Relaxed structures: Pm-3m TbHg(110) on P-4m2 InGaAs2(100) [zincblende (110)]

4 cells of TbHg(110) on 3 of InGaAs2(100), with [001] along [011]; the film is strained by −1.7% and −3.2% in the plane and +2.1% along its normal. The learned potential PET-MAD placed the film on the substrate, for up to three pairs of terminations. DFT then relaxed up to 6 Å on each side of the interface, with the rest of the substrate held and the rest of the film rigid, and the same atoms of each slab alone.

The interface (36 As, 18 Ga, 20 Hg, 18 In and 20 Tb atoms), relaxed in r2SCAN+rVV10:
112
Lattice="4.1287 5.929 0 -8.2574 5.929 0 0 0 50.4" pbc="T T F"
As -0.004 1.472 7.071
As -4.133 7.401 7.071
As -0.004 7.401 7.071
Ga -2.068 2.571 7.84
Ga -6.197 8.5 7.84
Ga -2.068 8.5 7.84
In 0.001 0.029 9.306
In -4.128 5.958 9.306
In 0.001 5.958 9.306
As -2.065 4.346 9.501
As 2.063 4.346 9.501
As -2.065 10.274 9.501
As 0.002 1.565 11.477
Ga -2.063 2.944 11.542
As -4.127 7.494 11.477
As 0.002 7.494 11.477
Ga -6.191 8.873 11.542
Ga -2.063 8.873 11.542
In 0 0 13.578
As -2.064 4.327 13.578
As 2.064 4.327 13.578
In -4.129 5.929 13.578
In 0 5.929 13.578
As -2.064 10.256 13.578
As 0 1.602 15.642
Ga -2.064 2.965 15.642
Ga 2.064 2.965 15.642
As -4.129 7.531 15.642
As 0 7.531 15.642
Ga -2.064 8.893 15.642
In 0 0 17.707
As -2.064 4.327 17.707
As 2.064 4.327 17.707
In -4.129 5.929 17.707
In 0 5.929 17.707
As -2.064 10.256 17.707
As 0 1.602 19.771
Ga -2.064 2.965 19.771
Ga 2.064 2.965 19.771
As -4.129 7.531 19.771
As 0 7.531 19.771
Ga -2.064 8.893 19.771
In 0 0 21.835
As -2.064 4.327 21.835
As 2.064 4.327 21.835
In -4.129 5.929 21.835
In 0 5.929 21.835
As -2.064 10.256 21.835
As 0 1.602 23.9
Ga -2.064 2.965 23.9
Ga 2.064 2.965 23.9
As -4.129 7.531 23.9
As 0 7.531 23.9
Ga -2.064 8.893 23.9
As -2.047 4.33 25.931
As 2.023 4.346 25.919
In -4.108 5.928 25.956
In 4.094 5.948 26.021
In -0.01 5.953 25.974
As -2.063 10.299 25.952
Ga 1.974 2.935 27.917
As -4.119 7.695 27.874
Ga -2.121 3.069 28.031
As 0.043 7.52 28.04
Ga -1.948 8.955 28.01
As -0.072 1.533 28.215
As -2.167 4.625 29.959
As 1.877 4.068 30.077
In -4.253 6.49 30.118
As -1.812 10.108 30.179
In 0.105 6.165 30.309
In -4.084 11.493 30.278
Tb -0.524 2.691 31.169
Tb -2.153 8.088 32.398
Tb -3.928 4.713 32.488
Tb 2.204 4.925 32.74
Hg 1.014 7.726 32.778
Hg -5.193 7.801 32.773
Hg -7.172 5.536 32.941
Hg -0.876 5.179 33.029
Tb -1.751 3.316 35.13
Hg -3.104 6.335 35.068
Tb -3.816 9.377 35.249
Hg 3.12 6.327 35.348
Hg -4.911 3.753 35.375
Tb -6.201 6.717 35.405
Hg 1.236 3.741 35.495
Tb -0.071 6.691 35.484
Hg -2.974 2.146 38.031
Tb 0.123 2.146 38.031
Hg -7.102 5.11 38.031
Tb -4.006 5.11 38.031
Hg -0.91 5.11 38.031
Tb 2.187 5.11 38.031
Hg -5.038 8.075 38.031
Tb -1.942 8.075 38.031
Hg -0.901 0.667 40.741
Hg -5.029 3.631 40.741
Tb -1.942 3.625 40.67
Hg 1.164 3.631 40.741
Tb -6.071 6.59 40.67
Hg -2.965 6.596 40.741
Tb 0.122 6.59 40.67
Tb -4.006 9.554 40.67
Hg -2.973 2.147 43.372
Tb 0.123 2.147 43.385
Hg -7.102 5.111 43.372
Tb -4.006 5.112 43.385
Hg -0.909 5.111 43.372
Tb 2.187 5.112 43.385
Hg -5.037 8.076 43.372
Tb -1.941 8.076 43.385

The strained slab of Pm-3m TbHg(110) alone (20 Hg and 20 Tb atoms), relaxed in r2SCAN+rVV10:
40
Lattice="4.1287 5.929 0 -8.2574 5.929 0 0 0 24" pbc="T T F"
Tb 0.064 2.137 6.69
Tb -3.967 5.029 6.693
Tb 2.226 5.029 6.692
Tb -2 8.066 6.69
Hg -7.068 5.134 6.781
Hg -0.875 5.134 6.783
Hg -5.096 7.957 6.783
Hg 1.097 7.957 6.785
Hg 1.144 3.581 9.274
Hg -2.984 6.548 9.267
Hg 3.209 6.548 9.266
Hg -0.92 9.509 9.274
Tb -1.953 3.582 9.379
Tb -6.081 6.545 9.4
Tb 0.112 6.545 9.4
Tb -4.018 9.511 9.379
Tb 0.11 2.099 12.024
Tb -4.019 5.064 12.024
Hg -0.922 5.064 12.024
Tb 2.175 5.064 12.024
Hg -5.051 8.028 12.024
Tb -1.954 8.028 12.024
Hg 1.142 8.028 12.024
Hg -2.986 10.992 12.024
Tb -1.954 3.579 14.663
Hg 1.151 3.584 14.734
Tb -6.083 6.543 14.663
Hg -2.978 6.549 14.734
Tb 0.11 6.543 14.663
Hg 3.215 6.549 14.734
Tb -4.019 9.508 14.663
Hg -0.913 9.514 14.734
Tb 0.111 2.1 17.378
Tb -4.018 5.065 17.378
Hg -0.921 5.064 17.365
Tb 2.175 5.065 17.378
Hg -5.05 8.029 17.365
Tb -1.954 8.029 17.378
Hg 1.143 8.029 17.365
Hg -2.986 10.993 17.365

The interface (36 As, 18 Ga, 20 Hg, 18 In and 20 Tb atoms), relaxed in r2SCAN+rVV10:
112
Lattice="4.1287 5.929 0 -8.2574 5.929 0 0 0 50.4" pbc="T T F"
As -2.07 4.101 7.186
As 2.058 4.101 7.186
As -2.07 10.031 7.186
In -4.135 5.509 7.824
In -0.006 5.509 7.824
In -4.135 11.438 7.824
As 0 1.605 9.433
Ga -2.063 2.978 9.386
Ga 2.066 2.978 9.386
As -4.128 7.534 9.433
As 0 7.534 9.433
Ga -2.063 8.907 9.386
As -2.064 4.307 11.501
As 2.065 4.307 11.501
In -4.128 5.923 11.525
In 0.001 5.923 11.525
As -2.064 10.236 11.501
In -4.128 11.852 11.525
As 0 1.602 13.574
Ga -2.064 2.965 13.574
Ga 2.064 2.965 13.574
As -4.129 7.531 13.574
As 0 7.531 13.574
Ga -2.064 8.893 13.574
In 0 0 15.638
As -2.064 4.327 15.638
As 2.064 4.327 15.638
In -4.129 5.929 15.638
In 0 5.929 15.638
As -2.064 10.256 15.638
As 0 1.602 17.702
Ga -2.064 2.965 17.702
Ga 2.064 2.965 17.702
As -4.129 7.531 17.702
As 0 7.531 17.702
Ga -2.064 8.893 17.702
In 0 0 19.767
As -2.064 4.327 19.767
As 2.064 4.327 19.767
In -4.129 5.929 19.767
In 0 5.929 19.767
As -2.064 10.256 19.767
As 0 1.602 21.831
Ga -2.064 2.965 21.831
Ga 2.064 2.965 21.831
As -4.129 7.531 21.831
As 0 7.531 21.831
Ga -2.064 8.893 21.831
In 0 0 23.895
As -2.064 4.327 23.895
As 2.064 4.327 23.895
In -4.129 5.929 23.895
In 0 5.929 23.895
As -2.064 10.256 23.895
Ga -2.026 2.943 25.91
As 0.015 1.562 25.998
Ga 2.047 2.97 25.957
As -4.16 7.526 25.963
As 0.02 7.554 25.969
Ga -2.082 8.878 25.96
As -1.977 4.456 27.833
In -4.182 5.821 27.939
As 2.072 4.295 28.04
In 4.115 5.928 28.116
In 0.123 6.039 28.094
As -2.122 10.152 28.091
Ga -1.962 3.482 30.027
As -0.07 1.649 30.217
Ga 2.129 3.078 30.205
As -4.252 7.192 30.166
As 0.16 7.612 30.223
Ga -2.131 8.8 30.235
Tb -6.509 5.756 31.57
Tb -0.42 5.551 32.166
Hg 2.818 5.257 32.355
Tb -2.155 2.287 32.571
Tb -4.087 8.481 32.615
Hg -3.438 5.412 32.725
Hg 0.99 2.665 32.813
Hg -1.096 8.877 32.807
Tb 0.117 0.923 35.092
Tb -1.947 6.923 35.13
Hg -1.226 3.921 35.184
Tb 1.814 4.271 35.185
Hg -3.272 9.847 35.247
Tb -4.365 4.235 35.267
Hg -5.125 7.198 35.287
Hg 1.068 7.206 35.374
Tb -2.156 2.641 37.907
Hg 0.94 2.641 37.907
Tb -6.285 5.606 37.907
Hg -3.189 5.606 37.907
Tb -0.092 5.606 37.907
Hg 3.004 5.606 37.907
Tb -4.221 8.57 37.907
Hg -1.124 8.57 37.907
Tb -0.093 1.156 40.546
Tb -4.221 4.121 40.546
Tb 1.972 4.121 40.546
Tb -2.157 7.085 40.546
Hg -1.116 4.127 40.617
Hg -5.244 7.091 40.617
Hg 0.949 7.091 40.617
Hg -3.18 10.056 40.617
Hg 0.941 2.642 43.248
Hg -3.188 5.607 43.248
Hg 3.005 5.607 43.248
Hg -1.124 8.571 43.248
Tb -2.156 2.643 43.261
Tb -6.285 5.607 43.261
Tb -0.092 5.607 43.261
Tb -4.22 8.572 43.261
